Relaxed structures from a DFT study of HNMe2 adsorbed on bare Rh(111)

They can include metastable forms and reference structures, such as a clean host or a free molecule. Learned potentials proposed many of the starting structures, and made any amorphous part.

A slab (C2H7NRh64), relaxed in r2SCAN+rVV10 with the first 32 atoms held:
74
Lattice="10.7142 0 0 -5.3571 9.2788 0 0 0 27" pbc="T T F"
Rh 0 1.546 5
Rh 2.679 1.546 5
Rh 5.357 1.546 5
Rh 8.036 1.546 5
Rh -1.339 3.866 5
Rh 1.339 3.866 5
Rh 4.018 3.866 5
Rh 6.696 3.866 5
Rh -2.679 6.186 5
Rh 0 6.186 5
Rh 2.679 6.186 5
Rh 5.357 6.186 5
Rh -4.018 8.506 5
Rh -1.339 8.506 5
Rh 1.339 8.506 5
Rh 4.018 8.506 5
Rh 1.339 0.773 7.187
Rh 4.018 0.773 7.187
Rh 6.696 0.773 7.187
Rh 9.375 0.773 7.187
Rh 0 3.093 7.187
Rh 2.679 3.093 7.187
Rh 5.357 3.093 7.187
Rh 8.036 3.093 7.187
Rh -1.339 5.413 7.187
Rh 1.339 5.413 7.187
Rh 4.018 5.413 7.187
Rh 6.696 5.413 7.187
Rh -2.679 7.732 7.187
Rh 0 7.732 7.187
Rh 2.679 7.732 7.187
Rh 5.357 7.732 7.187
Rh 2.675 -0.001 9.333
Rh 8.029 -0.001 9.335
Rh 10.71 0.002 9.335
Rh -1.342 2.326 9.334
Rh 1.332 2.326 9.336
Rh 4.013 2.322 9.336
Rh 6.691 2.323 9.337
Rh -2.679 4.644 9.334
Rh 2.67 4.644 9.333
Rh 5.352 4.642 9.337
Rh -4.019 6.962 9.333
Rh 4.009 6.962 9.336
Rh -0.004 9.277 9.334
Rh -0.003 4.655 9.357
Rh -1.337 6.958 9.358
Rh 1.324 6.954 9.357
Rh -0.008 1.549 11.49
Rh 2.67 1.55 11.491
Rh 5.349 1.554 11.491
Rh 8.029 1.551 11.493
Rh -1.357 3.862 11.48
Rh 1.345 3.857 11.485
Rh 4.014 3.868 11.492
Rh 6.687 3.869 11.492
Rh -2.707 6.19 11.486
Rh 2.69 6.186 11.485
Rh 5.349 6.192 11.491
Rh -4.029 8.512 11.492
Rh -1.358 8.527 11.485
Rh 1.335 8.523 11.48
Rh 4.012 8.512 11.491
Rh -0.002 6.187 11.629
N -0.104 6.242 13.776
H -1.01 6.696 13.886
H -1.004 4.35 14.011
H 0.881 8.092 13.998
H 0.757 4.38 14.23
H 1.902 6.659 14.239
C -0.17 4.921 14.428
C 0.915 7.086 14.425
H -0.306 5.035 15.509
H 0.736 7.139 15.505

A slab (C2H7NRh64), relaxed in r2SCAN+rVV10 with the first 32 atoms held:
74
Lattice="10.7142 0 0 -5.3571 9.2788 0 0 0 27" pbc="T T F"
Rh 0 1.546 5
Rh 2.679 1.546 5
Rh 5.357 1.546 5
Rh 8.036 1.546 5
Rh -1.339 3.866 5
Rh 1.339 3.866 5
Rh 4.018 3.866 5
Rh 6.696 3.866 5
Rh -2.679 6.186 5
Rh 0 6.186 5
Rh 2.679 6.186 5
Rh 5.357 6.186 5
Rh -4.018 8.506 5
Rh -1.339 8.506 5
Rh 1.339 8.506 5
Rh 4.018 8.506 5
Rh 1.339 0.773 7.187
Rh 4.018 0.773 7.187
Rh 6.696 0.773 7.187
Rh 9.375 0.773 7.187
Rh 0 3.093 7.187
Rh 2.679 3.093 7.187
Rh 5.357 3.093 7.187
Rh 8.036 3.093 7.187
Rh -1.339 5.413 7.187
Rh 1.339 5.413 7.187
Rh 4.018 5.413 7.187
Rh 6.696 5.413 7.187
Rh -2.679 7.732 7.187
Rh 0 7.732 7.187
Rh 2.679 7.732 7.187
Rh 5.357 7.732 7.187
Rh -0.003 0.006 9.335
Rh 2.671 0.006 9.336
Rh 5.352 0.003 9.336
Rh 8.03 0.003 9.337
Rh -1.34 2.324 9.334
Rh 4.01 2.324 9.334
Rh 6.692 2.322 9.336
Rh -2.68 4.643 9.333
Rh 5.348 4.643 9.336
Rh -1.343 6.959 9.333
Rh 1.335 6.957 9.334
Rh 4.011 6.958 9.335
Rh 6.692 6.962 9.335
Rh 1.336 2.335 9.357
Rh 0.002 4.638 9.358
Rh 2.664 4.634 9.357
Rh -0.017 1.542 11.48
Rh 2.684 1.537 11.485
Rh 5.353 1.549 11.492
Rh 8.026 1.55 11.492
Rh -1.368 3.87 11.486
Rh 4.029 3.866 11.485
Rh 6.689 3.872 11.491
Rh -2.69 6.192 11.492
Rh -0.018 6.208 11.485
Rh 2.674 6.203 11.48
Rh 5.351 6.192 11.491
Rh -4.026 8.508 11.49
Rh -1.348 8.509 11.491
Rh 1.332 8.513 11.492
Rh 4.011 8.51 11.493
Rh 1.337 3.868 11.629
N 1.235 3.923 13.776
H 0.341 4.4 13.885
H 0.289 2.054 14.008
H 2.264 5.749 14
H 2.051 2.042 14.233
H 3.251 4.292 14.237
C 1.135 2.604 14.427
C 2.275 4.742 14.425
H 0.999 2.722 15.508
H 2.098 4.797 15.506

A slab (C2H7NRh64), relaxed in rev-vdW-DF2 with the first 32 atoms held:
74
Lattice="10.7806 0 0 -5.3903 9.3363 0 0 0 27.1674" pbc="T T F"
Rh 0 1.556 5.031
Rh 2.696 1.556 5.031
Rh 5.39 1.556 5.031
Rh 8.086 1.556 5.031
Rh -1.347 3.89 5.031
Rh 1.347 3.89 5.031
Rh 4.043 3.89 5.031
Rh 6.737 3.89 5.031
Rh -2.696 6.224 5.031
Rh 0 6.224 5.031
Rh 2.696 6.224 5.031
Rh 5.39 6.224 5.031
Rh -4.043 8.559 5.031
Rh -1.347 8.559 5.031
Rh 1.347 8.559 5.031
Rh 4.043 8.559 5.031
Rh 1.347 0.778 7.232
Rh 4.043 0.778 7.232
Rh 6.737 0.778 7.232
Rh 9.433 0.778 7.232
Rh 0 3.112 7.232
Rh 2.696 3.112 7.232
Rh 5.39 3.112 7.232
Rh 8.086 3.112 7.232
Rh -1.347 5.447 7.232
Rh 1.347 5.447 7.232
Rh 4.043 5.447 7.232
Rh 6.738 5.447 7.232
Rh -2.696 7.78 7.232
Rh 0 7.78 7.232
Rh 2.696 7.78 7.232
Rh 5.39 7.78 7.232
Rh 2.691 0 9.393
Rh 5.385 -0.001 9.394
Rh 8.078 0 9.394
Rh 10.776 0.003 9.395
Rh -1.351 2.34 9.394
Rh 1.34 2.34 9.396
Rh 4.037 2.337 9.397
Rh 6.732 2.338 9.397
Rh -2.697 4.673 9.394
Rh -0.004 4.685 9.418
Rh 2.687 4.673 9.393
Rh 5.385 4.671 9.397
Rh -4.045 7.006 9.394
Rh -1.345 7.001 9.419
Rh 1.331 6.997 9.418
Rh 4.034 7.006 9.396
Rh 1.343 8.576 11.55
Rh -0.009 1.558 11.562
Rh 2.686 1.56 11.563
Rh 5.383 1.563 11.563
Rh 8.079 1.56 11.565
Rh -1.365 3.886 11.55
Rh 1.354 3.88 11.557
Rh 4.039 3.893 11.564
Rh 6.728 3.893 11.563
Rh -2.724 6.229 11.557
Rh 2.707 6.224 11.557
Rh 5.383 6.23 11.563
Rh -4.054 8.565 11.564
Rh -1.365 8.581 11.557
Rh 4.036 8.565 11.562
Rh -0.001 6.225 11.7
N -0.117 6.291 13.865
H -1.006 6.802 13.955
H -1.133 4.446 14.096
H 0.966 8.097 14.096
H 0.635 4.379 14.355
H 1.913 6.603 14.355
C -0.271 4.977 14.528
C 0.94 7.084 14.528
H -0.425 5.112 15.614
H 0.747 7.149 15.614

A slab (C2H7NRh64), relaxed in vdW-DF2 with the first 32 atoms held:
74
Lattice="11.1738 0 0 -5.5869 9.6768 0 0 0 28.1583" pbc="T T F"
Rh 0 1.612 5.215
Rh 2.794 1.612 5.215
Rh 5.587 1.612 5.215
Rh 8.381 1.612 5.215
Rh -1.396 4.032 5.215
Rh 1.396 4.032 5.215
Rh 4.19 4.032 5.215
Rh 6.983 4.032 5.215
Rh -2.794 6.451 5.215
Rh 0 6.451 5.215
Rh 2.794 6.451 5.215
Rh 5.587 6.451 5.215
Rh -4.19 8.871 5.215
Rh -1.396 8.871 5.215
Rh 1.396 8.871 5.215
Rh 4.19 8.871 5.215
Rh 1.396 0.806 7.495
Rh 4.19 0.806 7.495
Rh 6.983 0.806 7.495
Rh 9.777 0.806 7.495
Rh 0 3.226 7.495
Rh 2.794 3.226 7.495
Rh 5.587 3.226 7.495
Rh 8.381 3.226 7.495
Rh -1.396 5.645 7.495
Rh 1.396 5.645 7.495
Rh 4.19 5.645 7.495
Rh 6.983 5.645 7.495
Rh -2.794 8.064 7.495
Rh 0 8.064 7.495
Rh 2.794 8.064 7.495
Rh 5.587 8.064 7.495
Rh 11.169 0.003 9.733
Rh -1.4 2.426 9.731
Rh 1.388 2.426 9.734
Rh 4.184 2.422 9.735
Rh 6.978 2.423 9.735
Rh -2.794 4.844 9.731
Rh 2.785 4.844 9.73
Rh 5.581 4.842 9.735
Rh -4.191 7.261 9.732
Rh 4.18 7.262 9.734
Rh -2.797 9.676 9.731
Rh -0.005 9.675 9.731
Rh 2.786 9.676 9.731
Rh -0.004 4.859 9.764
Rh -1.391 7.254 9.765
Rh 1.376 7.25 9.765
Rh -0.009 1.615 11.982
Rh 2.785 1.616 11.984
Rh 5.579 1.621 11.983
Rh 8.373 1.617 11.986
Rh -1.418 4.024 11.964
Rh 1.406 4.02 11.975
Rh 4.187 4.034 11.984
Rh 6.973 4.035 11.983
Rh 2.808 6.449 11.975
Rh -2.824 6.456 11.977
Rh 5.58 6.457 11.984
Rh -4.202 8.877 11.984
Rh -1.416 8.895 11.977
Rh 1.393 8.892 11.965
Rh 4.184 8.877 11.982
Rh 0 6.451 12.169
N -0.116 6.514 14.437
H -0.997 7.021 14.534
H -1.127 4.66 14.678
H 0.977 8.321 14.683
H 0.626 4.595 14.948
H 1.916 6.84 14.949
C -0.276 5.185 15.111
C 0.952 7.32 15.113
H -0.434 5.321 16.187
H 0.754 7.386 16.189
